Relaxed surfaces of HfSnPt (F-43m)

Miller indices refer to the conventional cell with roughly a = 6.3 Å. A slab's termination, or an adsorbate's site, needn't be the most stable one. Unless it was free, the lattice is the bulk crystal's, which may come from another functional.

A (100) slab (6 Hf, 6 Pt and 6 Sn atoms), relaxed in r2SCAN+rVV10:
18
Lattice="6.3229 0 0 0 6.3229 0 0 0 24.4844" pbc="T T F"
Pt 1.581 4.742 7.852
Sn 3.3 0.138 8.918
Sn 6.185 3.024 8.918
Hf 6.313 0.011 9.156
Hf 3.171 3.151 9.156
Pt 1.581 1.581 10.7
Pt 4.742 4.742 10.702
Hf 3.16 0 12.242
Sn 6.321 0 12.242
Hf 0.002 3.161 12.242
Sn 3.163 3.161 12.242
Pt 4.742 1.581 13.782
Pt 1.581 4.742 13.784
Hf 3.171 3.172 15.329
Hf 6.313 6.312 15.329
Sn 6.185 3.299 15.566
Sn 3.3 6.185 15.566
Pt 1.581 1.581 16.632

A (100) slab with CO added as an adsorbate (1 C, 6 Hf, 1 O, 6 Pt and 6 Sn atoms), relaxed in r2SCAN+rVV10 with the first 11 atoms held:
20
Lattice="6.3229 0 0 0 6.3229 0 0 0 24.4844" pbc="T T F"
Pt 1.581 4.742 6.602
Sn 3.3 0.138 7.668
Sn 6.185 3.024 7.668
Hf 6.313 0.011 7.906
Hf 3.171 3.151 7.906
Pt 1.581 1.581 9.45
Pt 4.742 4.742 9.452
Hf 3.16 0 10.992
Sn 6.321 0 10.992
Hf 0.002 3.161 10.992
Sn 3.163 3.161 10.992
Pt 4.753 1.576 12.56
Pt 1.576 4.752 12.563
Sn 3.146 0.004 14.127
Sn 0.004 3.143 14.127
Hf 3.308 3.307 14.23
Hf 6.274 6.273 14.215
C 4.701 4.699 15.101
Pt 1.658 1.657 15.473
O 5.474 5.469 15.904

A (100) slab with CO added as an adsorbate (1 C, 6 Hf, 1 O, 6 Pt and 6 Sn atoms), relaxed in r2SCAN+rVV10 with the first 11 atoms held:
20
Lattice="6.3229 0 0 0 6.3229 0 0 0 24.4844" pbc="T T F"
Pt 1.581 4.742 6.602
Sn 3.3 0.138 7.668
Sn 6.185 3.024 7.668
Hf 6.313 0.011 7.906
Hf 3.171 3.151 7.906
Pt 1.581 1.581 9.45
Pt 4.742 4.742 9.452
Hf 3.16 0 10.992
Sn 6.321 0 10.992
Hf 0.002 3.161 10.992
Sn 3.163 3.161 10.992
Pt 4.73 1.581 12.539
Pt 1.581 4.73 12.541
Hf 3.156 3.156 14.086
Hf 6.211 6.211 14.102
Sn 6.23 3.253 14.288
Sn 3.253 6.23 14.286
Pt 1.431 1.43 15.471
C 0.533 0.512 16.911
O 0.175 0.135 17.935
